Relaxed structures: R3m NiS(10-11) on Pnma SrCO3(100)

3 cells of NiS(10-11) on 2 of SrCO3(100), with [1-210] along [011]; the film is strained by +4.8% and −1.4% in the plane and −1.2% along its normal. The learned potential PET-MAD placed the film on the substrate, for up to three pairs of terminations. DFT then relaxed up to 6 Å on each side of the interface, with the rest of the substrate held and the rest of the film rigid, and the same atoms of each slab alone.

The interface (28 C, 36 Ni, 84 O, 36 S and 28 Sr atoms), relaxed in r2SCAN+rVV10:
212
Lattice="5.1074 8.4067 0 -5.1074 8.4067 0 0 0 44.8" pbc="T T F"
C 1.281 2.13 6.561
O 0.17 2.785 6.599
O -3.823 9.254 6.557
O 1.284 9.254 6.557
C 1.281 10.537 6.561
O -2.717 11.195 6.625
O 0.17 11.192 6.599
O 2.39 11.195 6.625
Sr -1.275 9.286 7.4
Sr 3.832 9.286 7.4
Sr 1.275 4.828 7.572
Sr 1.275 13.234 7.572
C -1.278 6.287 8.323
O -2.392 6.925 8.27
O -0.164 6.925 8.275
O 2.715 6.925 8.27
C -1.278 14.694 8.323
O -0.163 15.332 8.275
O -1.278 4.999 8.357
O -1.278 13.406 8.357
O 0.165 1.539 9.477
C 1.279 2.176 9.493
O -2.715 9.944 9.485
O 0.165 9.946 9.477
O 2.392 9.944 9.485
C 1.279 10.582 9.493
O 1.28 3.463 9.596
O 1.28 11.87 9.596
Sr -3.829 7.726 10.315
Sr 1.278 7.726 10.315
Sr -1.277 3.511 10.462
Sr -1.277 11.918 10.462
O -2.391 5.749 11.327
O -0.163 5.747 11.33
O 2.716 5.749 11.327
C -1.277 6.395 11.327
C 3.831 6.395 11.327
O -1.276 7.677 11.258
O 3.831 7.677 11.258
O -0.163 14.154 11.33
O 0.158 2.678 12.408
C -3.831 10.434 12.407
C 1.277 10.434 12.407
O -2.712 11.084 12.408
O 0.158 11.084 12.408
O 2.395 11.084 12.408
O -3.831 9.145 12.469
O 1.277 9.145 12.469
Sr 1.277 4.907 13.32
Sr 1.277 13.314 13.32
Sr -1.277 9.11 13.401
Sr 3.831 9.11 13.401
O -1.277 4.942 14.252
C -1.277 6.231 14.314
O -2.395 6.881 14.313
O -0.158 6.881 14.313
O 2.712 6.881 14.313
O -1.277 13.349 14.252
C -1.277 14.638 14.314
O -0.158 15.288 14.313
O 0.158 1.526 15.366
C 1.277 2.176 15.364
O 1.277 3.465 15.426
O -2.712 9.932 15.366
O 0.158 9.932 15.366
O 2.395 9.932 15.366
C 1.277 10.583 15.364
O 1.277 11.872 15.426
Sr -3.831 7.703 16.277
Sr 1.277 7.703 16.277
Sr -1.277 3.5 16.358
Sr -1.277 11.907 16.358
O -1.277 7.668 17.209
O 3.831 7.668 17.209
O -2.395 5.729 17.27
O -0.158 5.729 17.27
O 2.712 5.729 17.27
C -1.277 6.379 17.271
C 3.831 6.379 17.271
O -0.158 14.136 17.27
O 0.158 2.678 18.323
C -3.831 10.434 18.321
C 1.277 10.434 18.321
O -2.712 11.084 18.323
O 0.158 11.084 18.323
O 2.395 11.084 18.323
O -3.831 9.145 18.384
O 1.277 9.145 18.384
Sr 1.277 4.907 19.234
Sr 1.277 13.314 19.234
Sr -1.277 9.11 19.315
Sr 3.831 9.11 19.315
O -1.277 4.942 20.166
C -1.277 6.231 20.228
O -2.395 6.881 20.227
O -0.158 6.881 20.227
O 2.712 6.881 20.227
O -1.277 13.349 20.166
C -1.277 14.638 20.228
O -0.158 15.288 20.227
O 0.164 1.526 21.295
C 1.278 2.173 21.291
O -2.715 9.933 21.29
O 0.16 9.936 21.298
O 2.39 9.933 21.299
C 1.276 10.582 21.3
O 1.279 3.457 21.354
O 1.279 11.866 21.366
Sr -3.823 7.702 22.188
Sr 1.276 7.697 22.18
Sr -1.271 3.49 22.277
Sr -1.286 11.901 22.289
O 3.834 7.669 23.03
O -0.178 14.127 23.024
O -0.151 5.699 23.148
C 3.829 6.382 23.102
O -1.255 7.64 23.093
O -2.377 5.713 23.174
O 2.707 5.752 23.184
C -1.258 6.353 23.163
O 0.174 2.678 24.295
O -3.835 9.144 24.329
O 1.305 9.13 24.331
C -3.819 10.428 24.284
C 1.29 10.419 24.296
O 0.166 11.046 24.299
O -2.699 11.058 24.282
O 2.398 11.077 24.313
Sr 3.85 9.058 25.143
Sr 1.212 13.357 25.072
Sr 1.304 4.903 25.182
Sr -1.247 9.01 25.189
O -0.252 15.279 25.651
O -0.249 6.695 25.91
O -1.31 13.326 25.858
C -1.289 14.595 25.933
O -2.452 6.944 25.955
C -1.414 6.226 26.122
O 2.712 6.838 26.24
O -1.55 4.955 26.45
S 1.308 3.106 27.782
S 0.893 8.642 27.867
S 0.993 14.045 28.044
Ni 2.739 7.551 28.166
Ni -2.203 4.664 28.325
S 4.327 8.974 28.25
Ni -2.15 10.393 28.556
Ni -0.607 2.615 28.745
Ni 0.515 15.929 29.141
Ni 0.641 4.673 29.151
Ni -0.8 8.132 29.159
Ni 0.588 10.276 29.193
Ni -0.758 13.816 29.248
S -1.018 5.968 29.623
S 2.292 6.05 29.607
S -2.838 8.722 29.633
S 2.471 11.399 29.578
S -0.942 11.7 29.633
S 0.343 3.157 30.726
S 0.395 8.819 30.831
S 0.491 14.601 30.845
Ni -2.699 4.981 31.023
Ni -2.801 10.541 31.104
Ni 2.224 7.674 31.159
Ni -1.634 2.863 31.774
Ni -0.297 5.024 31.822
Ni -1.616 8.475 31.83
Ni -0.289 10.672 31.836
Ni -1.594 14.113 31.795
Ni -0.246 16.272 31.989
S 3.199 9.158 32.467
S -1.878 6.344 32.606
S -3.602 9.116 32.625
S -1.899 11.964 32.578
S 1.499 11.955 32.55
S 1.512 6.234 32.665
S -0.537 3.667 33.605
S -0.537 9.272 33.605
S -0.537 14.876 33.605
Ni 1.407 2.61 33.881
Ni 1.407 8.215 33.881
Ni 1.407 13.819 33.881
Ni -1.302 5.528 34.759
Ni 2.483 6.149 34.758
Ni 3.806 8.331 34.759
Ni -2.624 8.951 34.758
Ni -1.302 11.133 34.759
Ni 2.483 11.754 34.758
S 0.489 1.297 35.446
S 2.124 4.021 35.434
S -2.983 6.823 35.434
S 0.489 6.901 35.446
S 2.124 9.625 35.434
S 0.489 12.506 35.446
S -1.454 4.148 36.609
S 3.654 6.95 36.609
S -1.454 9.753 36.609
Ni 0.542 3.096 36.925
Ni 0.542 8.701 36.925
Ni 0.542 14.305 36.925
Ni -2.029 6.157 37.341
Ni 3.078 8.959 37.341
Ni -2.029 11.761 37.341
Ni 1.559 6.452 37.352
Ni -3.549 9.254 37.352
Ni 1.559 12.057 37.352
S -0.271 1.464 38.277
S 1.596 4.515 38.341
S -0.271 7.069 38.277
S -3.511 7.317 38.341
S 1.596 10.119 38.341
S -0.271 12.673 38.277

The strained slab of R3m NiS(10-11) alone (36 Ni and 36 S atoms), relaxed in r2SCAN+rVV10:
72
Lattice="5.1074 8.4067 0 -5.1074 8.4067 0 0 0 24" pbc="T T F"
S 1.19 2.887 6.795
S 1.19 8.492 6.794
S 1.189 14.096 6.794
Ni -2.143 4.721 7.466
Ni 2.965 7.524 7.466
Ni -2.142 10.325 7.467
Ni -0.621 2.527 7.946
Ni -0.621 8.132 7.946
Ni -0.622 13.736 7.947
Ni 0.675 4.595 8.01
Ni -4.433 7.397 8.009
Ni 0.675 10.199 8.01
S -0.848 6.042 8.415
S 4.261 8.845 8.416
S -0.847 11.646 8.418
S 2.419 5.813 8.525
S -2.687 8.614 8.524
S 2.42 11.417 8.525
S 0.427 3.245 9.732
S 0.427 8.849 9.732
S 0.428 14.454 9.732
Ni -2.753 4.954 10.002
Ni 2.353 7.756 10.002
Ni -2.753 10.559 10.002
Ni -1.594 2.897 10.735
Ni -1.595 8.501 10.735
Ni -0.263 10.695 10.75
Ni -1.594 14.106 10.735
Ni -0.263 5.09 10.75
Ni -0.263 16.3 10.75
S 1.53 6.345 11.515
S -1.878 6.381 11.474
S -3.578 9.148 11.515
S 3.229 9.184 11.473
S -1.878 11.986 11.474
S 1.53 11.95 11.515
S -0.501 3.73 12.508
S -0.501 9.334 12.508
S -0.501 14.939 12.508
Ni 1.443 2.673 12.783
Ni 1.443 8.277 12.783
Ni 1.443 13.882 12.783
Ni -1.266 5.591 13.661
Ni 2.519 6.212 13.66
Ni 3.842 8.393 13.661
Ni -2.588 9.014 13.66
Ni -1.266 11.195 13.661
Ni 2.519 11.816 13.66
S 0.525 1.359 14.348
S 2.16 4.084 14.336
S -2.947 6.886 14.336
S 0.525 6.964 14.348
S 2.16 9.688 14.336
S 0.525 12.568 14.348
S -1.418 4.211 15.511
S 3.689 7.013 15.511
S -1.418 9.815 15.511
Ni 0.578 3.159 15.827
Ni 0.578 8.764 15.827
Ni 0.578 14.368 15.827
Ni -1.993 6.219 16.243
Ni 3.115 9.021 16.243
Ni -1.993 11.824 16.243
Ni 1.595 6.515 16.254
Ni -3.513 9.317 16.254
Ni 1.595 12.119 16.254
S -0.235 1.527 17.179
S 1.632 4.578 17.243
S -0.235 7.132 17.179
S -3.475 7.38 17.243
S 1.632 10.182 17.243
S -0.235 12.736 17.179
